Relaxed structures: amorphous SiO2/HfO2 with an oxide layer of 75% Ce and 25% Zr

Each slab has the added oxide between SiO2 below and HfO2 above. Learned potentials melted, quenched and relaxed it. DFT then relaxed only its middle, for up to 12 steps.

A slab (Ce6Hf24O112Si24Zr2), relaxed in r2SCAN:
168
Lattice="10.5 0 0 0 10.5 0 0 0 30" pbc="T T F"
O 9.19 0.723 5.43
O 6.332 1.3 5.409
O 3.861 0.31 5.573
O 1.359 10.039 5.656
O 3.289 8.157 5.836
O 3.444 5.372 5.989
Si 7.74 1.018 6.184
Si 2.856 9.693 6.219
Si 10.483 0.13 6.301
Si 4.929 1.329 6.263
O 4.402 2.863 6.343
Si 3.821 6.833 6.615
O 5.456 6.79 6.632
Si 3.469 4.04 6.938
O 7.414 4.981 6.902
O 1.947 3.514 6.988
O 8.003 7.577 6.998
O 7.447 10.14 6.965
O 9.841 3.925 7.136
O 0.426 1.409 7.171
O 7.867 2.301 7.17
O 9.927 9.384 7.174
Si 6.879 6.454 7.327
Si 0.567 2.962 7.562
Si 8.284 3.799 7.598
Si 8.409 9.022 7.603
O 5.157 0.792 7.797
O 3.045 9.826 7.849
O 3.082 6.84 8.094
O 3.98 4.497 8.443
O 5.314 8.679 8.617
Si 4.472 10.071 8.622
O 6.716 6.516 8.946
O 0.556 2.949 9.181
O 8.104 3.951 9.19
O 8.279 9.181 9.195
Si 3.455 5.798 9.278
Si 5.733 7.541 9.715
O 9.409 0.933 9.823
O 3.961 10.45 10.111
O 4.517 6.587 10.208
O 2.281 5.369 10.294
Si 9.31 9.875 10.293
Si 10.41 2.085 10.387
O 0.329 9.36 10.514
Si 8.319 4.179 10.754
O 6.344 8.233 11
O 8.823 5.69 11.091
O 9.405 3.062 11.267
O 1.021 1.465 11.364
Ce 2.246 10.115 11.403
O 7.021 3.913 11.65
O 8.428 9.753 11.681
Si 2.24 4.987 11.864
Si 7.218 8.827 12.195
O 3.433 3.905 12.252
O 0.851 4.347 12.274
Si 9.049 6.427 12.516
O 10.399 7.258 12.552
O 3.706 8.884 12.562
O 2.545 6.292 12.824
O 7.841 7.491 12.935
O 5.508 2.364 12.983
O 3.114 1.284 13.152
Si 3.946 2.664 13.193
Si 6.688 3.477 13.182
O 6.234 9.527 13.257
Si 4.794 8.892 13.745
O 1.39 9.534 13.728
Ce 10.214 3.336 13.779
O 8.891 5.419 13.779
O 6.015 4.809 13.9
O 7.934 2.858 14.014
Zr 1.138 7.544 14.067
O 5.188 7.398 14.345
O 0.798 1.771 14.748
O 3.822 3.314 14.698
Ce 3.633 5.619 14.666
Hf 2.216 0.465 14.835
O 1.093 5.355 14.843
O 4.202 9.834 14.965
Ce 7.111 6.334 15.11
O 2.795 7.466 15.43
O 9.799 3.702 15.901
O 0.269 7.624 15.892
O 3.359 1.451 16.403
Hf 10.412 5.562 16.445
O 6.834 8.836 16.433
O 6.501 4.114 16.456
O 8.527 6.311 16.459
O 6.01 1.478 16.591
Hf 4.744 3.089 16.574
O 3.755 4.953 16.724
O 1.768 10.048 16.821
Ce 8.074 2.731 16.86
Ce 4.926 10.123 17.061
Hf 1.93 8.012 17.234
O 9.085 10.355 17.479
O 1.49 5.991 17.63
Si 7.804 9.356 17.599
Hf 2.189 1.159 18.066
O 8.841 4.13 18.24
O 3.757 8.341 18.206
O 1.453 3.03 18.309
O 4.193 3.153 18.519
O 6.703 10.24 18.524
Hf 2.775 4.703 18.642
O 8.365 8.29 18.672
O 0.696 8.169 18.861
O 3.787 0.605 18.993
O 7.304 2.257 19.045
Hf 9.965 9.785 19.333
O 0.747 0.856 19.519
O 6.799 5.86 19.648
Si 7.151 0.799 19.778
O 3.832 5.88 19.751
Hf 7.825 4.202 20.007
O 1.188 4.983 20.016
Hf 4.151 7.694 20.234
O 8.562 0.282 20.276
Hf 0.74 2.897 20.289
Zr 4.565 2.183 20.415
Hf 7.75 7.358 20.404
O 9.242 5.94 20.505
Hf 0.561 6.855 20.515
O 5.889 0.731 20.739
O 2.664 3.017 20.837
O 5.98 8.333 20.829
O 9.441 3.303 20.915
O 5.981 3.505 20.885
O 2.381 8.187 20.898
O 9.644 8.459 20.903
O 0.746 2.007 22.541
O 4.242 2.008 22.542
O 7.744 2.008 22.542
O 0.746 7.258 22.545
O 4.243 7.257 22.546
O 7.741 7.259 22.546
O 0.743 4.529 22.734
O 4.244 4.53 22.738
O 7.744 4.53 22.736
O 0.743 9.779 22.736
O 4.246 9.782 22.735
O 7.742 9.78 22.739
Hf 2.493 3.412 23.026
Hf 5.993 3.413 23.026
Hf 9.493 3.412 23.026
Hf 2.494 8.662 23.029
Hf 5.992 8.661 23.032
Hf 9.493 8.662 23.03
Hf 0.744 0.747 24.122
Hf 4.245 0.747 24.124
Hf 7.744 0.745 24.125
Hf 0.744 5.995 24.124
Hf 4.243 5.996 24.127
Hf 7.743 5.996 24.125
O 2.492 2.036 24.499
O 5.994 2.03 24.494
O 9.493 2.032 24.495
O 2.493 7.286 24.502
O 5.99 7.281 24.501
O 9.494 7.283 24.499
O 2.491 4.844 24.553
O 5.994 4.841 24.555
O 9.494 4.842 24.553
O 2.495 10.096 24.552
O 5.993 10.09 24.561
O 9.494 10.092 24.557

A slab (Ce6Hf24O112Si24Zr2), relaxed in r2SCAN:
168
Lattice="10.5 0 0 0 10.5 0 0 0 29" pbc="T T F"
O 4.816 9.271 5.02
O 5.303 1.534 5.146
O 2.946 6.941 5.243
O 7.318 10.379 5.231
O 1.127 8.597 5.334
O 5.71 4.229 5.447
Si 5.718 0.02 5.594
O 1.994 0.681 5.664
O 5.503 6.865 5.728
Si 4.252 7.87 5.736
O 0.053 6.23 5.811
O 7.854 5.862 5.946
Si 1.434 7.113 5.929
O 9.991 10.393 5.937
Si 5.011 2.874 6.029
O 3.381 3.003 5.994
O 0.699 2.908 6.104
Si 8.499 0.38 6.243
O 8.59 2.023 6.221
Si 6.28 5.552 6.235
Si 1.025 9.971 6.163
Si 2.096 2.129 6.42
Si 9.253 5.872 6.778
Si 9.8 2.844 6.951
O 5.594 0.103 7.217
O 3.852 8.416 7.203
O 9.397 4.352 7.317
O 1.685 7.072 7.549
O 5.571 2.79 7.573
O 1.512 9.627 7.693
O 8.112 10.235 7.687
O 6.005 5.307 7.836
O 2.183 1.842 8.024
O 9.069 6.907 8.042
Si 2.499 8.381 8.085
O 10.091 1.973 8.287
Si 6.66 10.375 8.399
Si 5.738 3.947 8.712
O 6.875 8.656 8.791
Si 1.023 2.192 9.099
O 4.163 4.158 9.235
Si 8.133 7.687 9.152
O 1.397 3.776 9.343
O 2.972 8.389 9.605
O 6.313 0.441 9.886
O 6.631 3.97 10.031
Si 2.763 4.376 10.001
O 7.584 6.449 10.036
O 9.31 8.4 10.066
O 2.426 5.943 10.282
O 1.087 1.296 10.424
Si 2.593 7.423 10.847
Si 7.041 5.274 10.953
O 4.044 0.163 11.204
Si 10.117 7.803 11.327
Si 5.632 10.362 11.323
O 2.878 3.64 11.439
O 10.116 6.199 11.377
O 1.225 8.188 11.369
O 5.913 8.741 11.469
O 5.846 5.994 11.812
O 8.143 4.599 11.918
Ce 2.116 0.288 12.037
O 3.684 7.501 12.016
O 0.239 3.78 12.104
Si 9.665 4.972 12.329
Si 5.298 7.474 12.286
Si 1.771 3.553 12.617
O 9.474 8.443 12.636
O 6.136 0.532 12.729
O 1.945 2.097 13.292
O 2.171 4.64 13.757
O 9.621 5.362 13.881
O 5.581 7.635 13.879
O 2.664 9.956 13.852
O 9.639 0.009 14.115
Si 9.62 8.903 14.179
O 0.494 8.246 14.849
Ce 5.87 0.772 14.888
O 8.476 8.124 15.037
O 7.309 2.49 15.168
O 4.631 2.535 15.336
Ce 2.394 3.708 15.61
Hf 2.191 9.251 15.611
Ce 9.467 1.439 15.691
O 0.513 2.79 15.683
Ce 9.589 6.367 15.701
O 3.292 7.544 15.714
Zr 6.081 3.904 15.922
Ce 5.227 7.538 15.981
O 4.251 10.01 16.141
O 7.559 0.092 16.182
O 0.766 0.034 16.338
O 4.42 5.138 16.262
O 7.513 5.353 16.286
O 0.848 5.351 16.395
O 6.06 3.751 17.921
O 5.939 8.955 17.91
O 2.349 9.059 17.889
O 9.414 1.214 18.023
O 2.476 3.819 17.954
O 5.851 1.061 18.09
O 9.423 3.948 18.109
O 9.432 6.445 18.086
O 9.442 9.179 18.097
O 2.509 1.087 18.162
O 5.864 6.362 18.153
O 2.497 6.311 18.286
Hf 4.174 10.325 18.261
Zr 7.649 10.279 18.265
Hf 0.717 5.088 18.43
Hf 4.154 5.118 18.424
Hf 7.737 5.099 18.434
Hf 0.681 10.343 18.371
Hf 2.48 2.446 19.619
Hf 5.949 2.393 19.622
Hf 9.435 2.515 19.617
Hf 5.92 7.746 19.649
Hf 2.427 7.768 19.637
Hf 9.437 7.808 19.638
O 4.165 8.892 19.739
O 0.744 3.59 19.826
O 4.242 3.608 19.772
O 7.639 8.867 19.831
O 7.646 3.615 19.864
O 0.717 8.882 19.865
O 0.653 1.106 20.041
O 7.69 1.081 20.004
O 4.216 1.084 20.082
O 0.635 6.364 20.072
O 4.231 6.356 20.119
O 7.697 6.354 20.057
O 2.441 2.247 21.739
O 5.937 2.244 21.74
O 9.441 2.243 21.745
O 2.443 7.497 21.747
O 5.939 7.494 21.749
O 9.438 7.493 21.749
O 2.436 4.971 21.941
O 5.937 4.969 21.941
O 9.441 4.966 21.94
O 2.437 10.222 21.944
O 5.939 10.216 21.939
O 9.438 10.217 21.936
Hf 0.687 0.833 22.226
Hf 4.19 0.831 22.227
Hf 7.688 0.832 22.226
Hf 0.688 6.082 22.233
Hf 4.187 6.084 22.234
Hf 7.69 6.083 22.231
Hf 2.438 3.494 23.326
Hf 5.936 3.496 23.324
Hf 9.439 3.497 23.327
Hf 2.438 8.747 23.331
Hf 5.939 8.745 23.331
Hf 9.439 8.749 23.328
O 0.696 2.201 23.699
O 4.19 2.201 23.698
O 7.681 2.204 23.696
O 0.695 7.454 23.703
O 4.189 7.451 23.708
O 7.69 7.453 23.704
O 0.686 4.641 23.759
O 4.184 4.641 23.755
O 7.69 4.643 23.751
O 0.684 9.894 23.753
O 4.19 9.891 23.752
O 7.689 9.895 23.752

A slab (Ce6Hf24O112Si24Zr2), relaxed in r2SCAN:
168
Lattice="10.5 0 0 0 10.5 0 0 0 29" pbc="T T F"
O 3.835 1.949 5.046
O 5.42 7.312 5.045
O 4.566 9.791 5.128
O 7.179 9.641 5.206
O 4.214 4.76 5.293
O 2.009 0.063 5.479
O 0.617 8.298 5.536
O 9.753 10.49 5.538
O 2.869 7.014 5.584
Si 5.799 8.831 5.611
Si 3.579 0.453 5.689
O 0.619 5.64 5.672
Si 4.319 6.324 5.788
O 7.817 1.751 5.895
Si 3.627 3.347 5.892
Si 8.202 0.136 6.018
Si 0.658 9.84 6.034
O 2.006 3.444 6.069
Si 1.352 7.005 6.132
O 9.778 3.491 6.18
Si 0.667 4.243 6.502
Si 8.435 2.931 6.88
O 5.976 8.555 7.204
O 3.978 0.544 7.267
O 4.425 3.103 7.287
O 7.401 4.099 7.403
O 4.625 6.351 7.391
O 0.725 9.852 7.643
O 8.092 10.269 7.613
O 1.272 7.04 7.766
Si 4.677 1.736 8.126
O 0.771 4.534 8.101
O 8.822 2.155 8.247
O 9.244 5.965 8.175
Si 5.634 7.336 8.217
O 6.238 1.427 8.45
Si 7.876 5.178 8.567
Si 0.308 5.976 8.631
Si 7.788 0.97 8.661
O 6.863 6.361 8.666
Si 1.095 10.108 9.198
O 1.523 1.154 9.415
O 5.051 7.981 9.521
O 4.003 1.934 9.568
O 2.286 9.193 9.87
O 7.779 4.662 10.121
O 10.268 9.793 10.089
O 8.03 0.599 10.213
O 0.301 5.94 10.246
Si 2.644 1.774 10.44
O 3.571 6.245 10.874
Si 4.789 7.268 10.94
Si 9.324 0.102 11.121
O 2.147 3.168 11.058
Si 2.837 9.449 11.402
O 3.019 0.569 11.533
Si 7.362 5.418 11.528
O 6.189 6.587 11.463
Si 10.222 5.415 11.707
O 4.36 8.71 11.664
O 10.202 1.28 11.815
O 9.85 3.839 11.874
Zr 2.761 4.86 12.049
O 8.766 6.163 12.032
O 6.07 1.717 12.242
O 8.584 9.703 12.235
O 4.412 3.833 12.259
O 1.922 8.777 12.514
O 6.922 4.286 12.589
Ce 6.312 10.14 12.599
O 0.941 5.738 12.685
Si 10.155 2.56 12.833
Si 5.731 3.177 12.861
O 3.413 6.027 13.73
O 8.893 2.228 13.847
O 0.926 2.852 13.796
O 6.916 8.719 13.896
Zr 2.569 7.809 14.215
Ce 9.241 8.238 14.328
O 4.145 9.194 14.251
O 5.42 3.103 14.464
O 6.835 0.725 14.605
O 0.686 7.866 14.837
Si 8.431 1.052 14.859
O 9.399 10.297 14.913
Ce 4.771 5.331 15.53
O 6.059 6.829 15.495
Hf 1.296 2.965 15.789
Ce 5.456 8.899 15.81
O 1.919 1.103 16.027
O 2.882 4.148 16.142
O 3.47 7.433 16.119
Hf 5.994 2.117 16.154
O 4.799 0.536 16.301
O 8.644 7.771 16.293
O 8.158 1.601 16.388
O 10.087 3.722 16.465
O 6.559 4.077 16.499
Ce 3.059 0.599 17.697
Ce 8.383 3.933 17.735
O 4.398 2.599 17.804
O 4.534 5.734 17.902
O 4.394 9.138 17.927
O 6.917 9.354 17.937
O 1.711 2.666 18.031
O 1.824 9.086 18.015
O 1.893 5.841 18.14
O 6.778 2.137 18.163
O 7.447 5.97 18.245
Hf 3.195 7.494 18.2
Hf 8.311 7.799 18.236
Hf 8.107 0.57 18.34
Hf 3.155 4.169 18.326
O 9.462 9.638 18.62
O 9.428 1.903 18.839
O 9.954 7.342 19.308
O 9.941 4.314 19.378
Hf 5.885 5.799 19.587
Hf 0.654 9.194 19.577
Hf 5.606 9.309 19.625
O 4.525 0.601 19.675
Hf 5.541 2.406 19.691
Hf 0.569 2.512 19.658
Hf 0.658 5.828 19.697
O 4.584 7.487 19.77
O 4.511 4.151 19.88
O 1.459 0.596 19.952
O 7.121 0.483 20.108
O 7.029 4.039 20.069
O 1.915 4.103 20.145
O 1.901 7.585 20.128
O 7.099 7.713 20.074
O 0.673 2.332 21.762
O 5.919 2.347 21.761
O 0.677 5.835 21.763
O 5.922 5.837 21.761
O 0.67 9.341 21.756
O 5.92 9.335 21.753
O 8.452 5.835 21.95
O 3.197 9.34 21.948
O 3.197 2.341 21.96
O 8.447 2.341 21.955
O 3.2 5.839 21.956
O 8.444 9.337 21.96
Hf 2.082 0.589 22.242
Hf 7.335 0.589 22.242
Hf 2.084 4.09 22.248
Hf 7.331 4.09 22.245
Hf 2.084 7.59 22.24
Hf 7.333 7.584 22.242
Hf 4.668 2.341 23.346
Hf 9.918 2.337 23.344
Hf 4.67 5.84 23.346
Hf 9.917 5.835 23.343
Hf 4.668 9.339 23.337
Hf 9.92 9.336 23.341
O 0.711 0.584 23.716
O 5.96 0.591 23.709
O 0.711 4.085 23.718
O 5.962 4.092 23.72
O 0.712 7.591 23.71
O 5.962 7.59 23.713
O 3.521 0.588 23.768
O 8.771 0.59 23.769
O 3.521 4.093 23.777
O 8.77 4.09 23.772
O 3.521 7.593 23.767
O 8.771 7.582 23.769

A slab (Ce6Hf24O112Si24Zr2), relaxed in r2SCAN:
168
Lattice="10.5 0 0 0 10.5 0 0 0 29" pbc="T T F"
O 3.696 0.195 5.128
O 1.957 2.213 5.166
O 0.95 10.071 5.215
O 6.264 9.827 5.328
O 7.103 7.134 5.502
O 8.821 9.131 5.511
Si 2.177 0.62 5.588
O 6.562 4.452 5.596
O 9.173 5.46 5.592
O 1.336 4.87 5.682
O 0.394 7.495 5.843
O 3.919 3.954 5.941
Si 5.102 0.3 5.984
Si 2.313 3.588 6.032
Si 7.601 5.665 6.038
Si 7.304 8.705 5.956
Si 10.387 9.056 5.999
O 5.554 1.892 6.104
Si 0.138 5.901 6.193
Si 5.445 3.518 6.399
O 2.238 0.575 7.197
O 10.259 9.547 7.542
O 4.855 10.169 7.469
O 2.057 3.175 7.58
O 6.982 8.707 7.57
O 7.612 5.646 7.661
O 0.058 5.784 7.807
O 5.776 3.847 7.988
Si 1.889 1.726 8.264
Si 5.565 8.991 8.334
O 4.657 7.613 8.374
O 2.544 6.062 8.547
O 0.335 1.472 8.66
Si 6.919 4.729 8.792
Si 10.296 10.442 8.87
Si 1.095 5.476 9.034
O 8.728 0.56 9.251
O 7.878 3.388 9.318
Si 3.465 7.127 9.335
O 2.738 1.835 9.648
O 1.35 4.051 9.742
O 2.512 8.337 9.837
O 5.779 9.512 9.837
Si 8.145 1.909 10.043
O 6.577 5.622 10.081
O 0.376 9.693 10.134
O 0.52 6.333 10.243
O 6.629 1.464 10.637
Si 2.362 3.115 10.619
O 4.128 6.521 10.66
Si 1.45 8.825 10.935
O 3.81 3.909 10.979
Si 6.045 10.489 11.101
O 8.767 6.562 11.184
O 9.147 2.125 11.314
Si 7.319 5.933 11.526
Si 3.719 5.403 11.725
Si 10.298 6.469 11.689
O 4.6 0.253 11.869
O 1.661 2.793 11.992
O 0.573 7.917 12.002
O 2.221 9.694 12.05
O 7.056 9.855 12.155
O 7.36 4.496 12.287
O 2.236 5.604 12.268
O 6.676 6.994 12.545
Si 9.341 1.845 12.908
Ce 5.519 3.098 12.898
Si 3.627 9.892 12.885
O 4.654 5.412 13.037
O 10.318 5.496 12.979
O 10.071 0.466 13.254
O 4.278 8.48 13.32
O 7.869 2.117 13.589
Zr 1.514 4.151 13.585
O 10.194 3.021 13.718
O 3.411 3.117 13.842
O 9.169 8.364 13.853
Ce 7.047 8.603 13.873
Ce 0.52 9.265 14.084
O 2.96 0.109 14.195
O 5.315 1.426 14.184
Ce 8.479 4.323 14.344
Hf 3.669 6.793 14.537
O 6.367 3.799 14.717
O 2.387 5.314 14.963
O 2.05 7.939 15.139
Hf 3.417 1.772 15.23
O 7.387 10.45 15.253
Zr 6.739 1.882 15.669
O 4.92 7.337 15.91
O 1.678 2.472 15.955
O 7.906 7.917 16.045
O 8.569 5.413 16.093
O 8.458 2.784 16.207
O 0.16 9.347 16.328
O 4.883 2.328 16.517
Ce 8.511 9.821 16.926
Si 8.213 6.667 17.006
Ce 1.524 7.963 17.349
O 3.328 9.148 17.688
O 7.133 1.139 17.764
O 3.189 6.589 17.842
O 9.634 6.89 17.85
O 6.432 9.243 17.804
O 10.07 1.241 17.924
Hf 1.311 2.495 17.902
O 6.841 6.449 17.886
Hf 4.971 7.895 17.947
O 3.081 1.298 18.009
O 6.546 3.617 18.219
Hf 8.477 2.767 18.305
O 10.416 3.915 18.343
Hf 4.639 2.794 18.489
O 2.788 3.828 18.477
O 1.263 9.4 19.245
O 8.572 9.582 19.156
Hf 3.115 10.387 19.409
Hf 6.615 10.467 19.449
Hf 3.203 5.512 19.514
Hf 9.914 5.616 19.506
Hf 10.213 0.159 19.631
Hf 6.642 5.253 19.553
O 8.402 4.237 19.729
O 4.854 9.386 19.697
O 4.924 6.747 19.804
O 4.991 1.41 19.889
O 4.824 4.268 19.879
O 1.326 6.378 19.88
O 1.345 1.491 19.952
O 8.399 1.494 20.011
O 8.3 6.675 20.093
O 3.113 0.279 21.633
O 6.618 0.28 21.633
O 10.116 0.279 21.634
O 3.121 5.53 21.633
O 6.622 5.53 21.63
O 10.118 5.529 21.632
O 3.122 2.807 21.833
O 6.623 2.808 21.83
O 10.121 2.807 21.831
O 3.121 8.058 21.828
O 6.619 8.057 21.825
O 10.121 8.057 21.828
Hf 1.37 1.695 22.119
Hf 4.873 1.697 22.118
Hf 8.371 1.695 22.119
Hf 1.371 6.946 22.115
Hf 4.87 6.946 22.113
Hf 8.37 6.945 22.112
Hf 3.122 4.281 23.22
Hf 6.623 4.285 23.218
Hf 10.121 4.281 23.219
Hf 3.119 9.533 23.218
Hf 6.619 9.53 23.217
Hf 10.119 9.532 23.218
O 1.368 0.327 23.592
O 4.867 0.328 23.59
O 8.369 0.328 23.594
O 1.37 3.135 23.647
O 4.874 3.137 23.644
O 8.371 3.138 23.644
O 1.371 5.577 23.588
O 4.873 5.578 23.587
O 8.37 5.581 23.59
O 1.369 8.386 23.64
O 4.87 8.386 23.641
O 8.368 8.387 23.637

A slab (Ce6Hf24O112Si24Zr2), relaxed in r2SCAN:
168
Lattice="10.5 0 0 0 10.5 0 0 0 30" pbc="T T F"
O 8.274 3.358 5.486
O 6.327 1.685 5.567
O 5.627 4.313 5.802
O 10.084 5.055 5.895
O 4.597 10.316 5.927
O 1.891 0.118 6.026
Si 6.782 3.162 6.058
O 0.167 2.249 6.201
Si 9.652 3.538 6.342
O 1.067 7.062 6.348
O 9.786 10.264 6.327
O 9.02 7.674 6.368
O 7.184 9.766 6.43
Si 5.993 0.391 6.495
O 3.303 5.57 6.643
O 3.271 8.268 6.567
Si 3.222 9.884 6.648
Si 0.534 0.724 6.73
Si 10.114 6.482 6.706
Si 8.67 9.215 6.858
Si 4.653 4.762 7.067
Si 2.508 6.942 7.06
O 6.888 3.154 7.686
O 4.352 3.371 7.904
O 9.363 3.619 7.925
O 5.704 0.952 8.019
O 5.41 5.811 8.033
O 3.261 10.345 8.2
O 9.987 6.098 8.298
O 0.81 0.624 8.359
Si 5.638 2.513 8.492
O 8.748 9.251 8.48
O 2.224 7.022 8.652
Si 9.175 4.836 8.964
O 6.569 7.898 8.977
Si 2.168 0.381 9.249
O 7.698 5.417 9.228
Si 6.348 6.304 9.233
Si 7.681 8.877 9.633
O 2.704 1.865 9.793
O 5.834 2.608 10.074
Si 2.234 6.299 10.146
O 2.527 4.639 10.199
O 6.978 10.2 10.209
O 9.721 4.491 10.434
O 1.883 9.885 10.465
O 5.725 5.971 10.67
Si 2.408 3.099 10.815
O 8.898 2.034 10.922
O 0.845 6.582 10.927
Hf 7.064 1.427 11.026
O 8.319 8.142 10.956
O 3.277 7.109 11.12
O 0.909 2.796 11.365
Si 9.868 3.206 11.419
O 3.321 2.977 12.171
Ce 2.288 9.033 12.354
Ce 4.93 6.413 12.529
O 6.009 8.274 12.451
Si 7.615 8.346 12.451
Ce 10.12 6.374 12.672
O 6.731 1.438 12.928
O 9.485 3.805 12.878
O 3.272 0.411 12.967
O 8.157 9.776 12.994
O 0.569 8.254 13.158
O 8.195 7.074 13.271
O 5.5 4.591 13.441
Si 3.26 1.949 13.462
Si 7.577 0.488 13.924
O 3.27 7.461 13.86
O 1.926 2.173 14.383
O 4.546 2.343 14.479
O 8.901 1.171 14.616
O 0.029 5.496 14.629
Si 5.589 3.608 14.7
O 7.158 3.227 14.961
Ce 9.222 3.405 15.055
O 6.705 10.41 15.136
Si 3.716 7.772 15.389
O 5.125 6.96 15.583
O 3.872 9.366 15.566
O 2.464 4.508 15.903
O 5.234 4.372 16.094
Zr 1.868 2.702 16.307
Hf 1.068 5.8 16.352
O 2.675 7.256 16.53
Ce 5.137 0.115 16.681
Si 5.642 5.83 16.662
O 7.289 5.925 16.652
O 10.495 1.606 16.825
O 0.035 4.056 16.826
O 7.65 8.529 16.795
Ce 8.851 10.43 16.76
O 9.904 7.125 16.86
O 3.313 1.602 17.144
Si 8.273 7.105 17.231
O 7.289 1.211 17.308
O 4.944 6.093 18.109
O 4.721 8.953 18.361
O 1.462 6.133 18.47
O 1.85 3.463 18.588
O 9.303 9.279 18.567
O 5.216 0.934 18.731
Hf 10.332 2.586 18.742
O 8.511 3.709 18.719
Hf 3.368 7.452 18.707
O 1.703 8.707 18.747
O 8.53 6.699 18.81
O 5.188 3.38 18.905
Hf 6.968 2.215 19.14
Zr 10.46 7.542 19.058
Hf 3.456 2.153 19.164
O 8.978 1.23 19.325
O 1.267 1.14 19.382
Hf 1.646 4.839 20.194
Hf 5.147 4.913 20.223
O 3.393 6.029 20.194
Hf 5.206 9.914 20.187
Hf 8.465 5.077 20.255
Hf 1.813 10.009 20.288
Hf 8.507 9.998 20.317
O 6.734 5.982 20.44
O 3.522 0.658 20.509
O 6.852 0.741 20.507
O 10.393 6.077 20.477
O 0.011 3.508 20.603
O 3.491 8.633 20.639
O 6.929 8.778 20.649
O 3.329 3.519 20.735
O 10.433 8.945 20.739
O 6.977 3.502 20.769
O 1.673 4.657 22.366
O 5.175 4.661 22.368
O 8.666 4.662 22.369
O 1.673 9.906 22.362
O 5.174 9.909 22.363
O 8.665 9.91 22.363
O 1.676 2.131 22.557
O 5.178 2.133 22.563
O 8.676 2.134 22.561
O 1.676 7.38 22.559
O 5.176 7.382 22.563
O 8.674 7.383 22.561
Hf 3.426 3.246 22.849
Hf 10.426 3.246 22.849
Hf 3.428 8.495 22.846
Hf 6.925 8.5 22.849
Hf 10.426 8.494 22.845
Hf 6.926 3.251 22.852
Hf 1.676 0.658 23.945
Hf 5.177 0.66 23.948
Hf 8.675 0.661 23.947
Hf 1.676 5.909 23.949
Hf 5.177 5.91 23.953
Hf 8.674 5.911 23.952
O 3.426 4.615 24.322
O 6.923 4.617 24.33
O 10.425 4.615 24.32
O 3.425 9.864 24.317
O 6.924 9.866 24.325
O 10.423 9.865 24.314
O 3.425 1.805 24.375
O 6.927 1.808 24.375
O 10.427 1.806 24.374
O 3.425 7.057 24.376
O 6.927 7.059 24.377
O 10.427 7.057 24.375
